Relaxed point defects in ZrN4Li2HfMg (P3m1)

Each is one defect in a periodic cell, named by the atoms that it adds and removes. Nearby atoms may have rearranged, and its site needn't be the most stable one. Unless it was free, the lattice is the bulk crystal's, which may come from another functional.

One N vacancy (Hf12Li24Mg12N47Zr12), relaxed in r2SCAN:
107
Lattice="0 0 10.9439 9.798 5.6569 0 -9.798 5.6569 0" pbc="T T T"
Zr 0 0.017 0.017
Zr -4.892 2.825 0.046
Zr -1.619 2.82 0.017
Zr 1.619 2.82 0.017
Zr 4.892 2.825 0.046
Zr -3.259 5.652 0.046
Zr 3.259 5.652 0.046
Zr -1.632 8.494 0.046
Zr 1.632 8.494 0.046
Zr -6.536 5.659 0.051
Zr 0 5.653 0.051
Zr 6.536 5.659 0.051
N 0 1.886 1.172
N -8.162 4.713 1.197
N -4.891 4.709 1.192
N -1.633 4.717 1.197
N 1.633 4.717 1.197
N 4.891 4.709 1.192
N 8.162 4.713 1.197
N -6.53 7.541 1.197
N -3.266 7.542 1.177
N 3.266 7.542 1.177
N 6.53 7.541 1.197
N 0 7.552 1.192
Li -1.608 0.957 2.183
Li 1.608 0.957 2.183
Li 0 3.742 2.183
Li -6.51 3.758 2.178
Li -3.247 3.76 2.176
Li 3.247 3.76 2.176
Li 6.51 3.758 2.178
Li -4.876 6.587 2.178
Li -1.634 6.626 2.178
Li 1.634 6.626 2.178
Li 4.876 6.587 2.178
Li 0 9.45 2.176
Li 0 1.886 3.542
Li -8.117 4.703 3.461
Li -4.895 4.712 3.495
Li 4.895 4.712 3.495
Li 8.117 4.703 3.461
Li -1.619 4.761 3.461
Li 1.619 4.761 3.461
Li -6.498 7.507 3.461
Li -3.266 7.542 3.492
Li 0 7.547 3.495
Li 3.266 7.542 3.492
Li 6.498 7.507 3.461
N -6.517 3.764 4.241
N -3.238 3.755 4.235
N 3.238 3.755 4.235
N 6.517 3.764 4.241
N -4.885 6.59 4.241
N -1.632 6.616 4.241
N 1.632 6.616 4.241
N 4.885 6.59 4.241
N 0 9.461 4.235
N -1.61 0.956 4.268
N 1.61 0.956 4.268
N 0 3.745 4.268
Hf -1.74 2.89 5.433
Hf 1.74 2.89 5.433
Hf 0 11.19 5.433
Hf -3.283 5.681 5.548
Hf 3.283 5.681 5.548
Hf -4.87 8.488 5.548
Hf -1.645 8.459 5.548
Hf 1.645 8.459 5.548
Hf 4.87 8.488 5.548
Hf 0 5.649 5.552
Hf -6.538 5.661 5.552
Hf 6.538 5.661 5.552
N -3.261 1.897 6.549
N 3.261 1.897 6.549
N -1.64 4.705 6.549
N 1.64 4.705 6.549
N -1.621 10.369 6.549
N 1.621 10.369 6.549
N -4.902 4.716 6.564
N 4.902 4.716 6.564
N -3.266 7.542 6.577
N 0 7.538 6.564
N 3.266 7.542 6.577
Mg 0 1.886 8.338
Mg -3.254 1.892 8.512
Mg 3.254 1.892 8.512
Mg -8.176 4.722 8.512
Mg -4.902 4.716 8.528
Mg -1.632 4.7 8.512
Mg 1.632 4.7 8.512
Mg 4.902 4.716 8.528
Mg 8.176 4.722 8.512
Mg -3.266 7.542 8.539
Mg 0 7.539 8.528
Mg 3.266 7.542 8.539
N -6.535 3.773 9.665
N -3.265 3.771 9.665
N 0 3.775 9.667
N 3.265 3.771 9.665
N 6.535 3.773 9.665
N -8.162 6.598 9.667
N -4.902 6.601 9.665
N -1.633 6.596 9.665
N 1.633 6.596 9.665
N 4.902 6.601 9.665
N 8.162 6.598 9.667
N 0 9.429 9.665
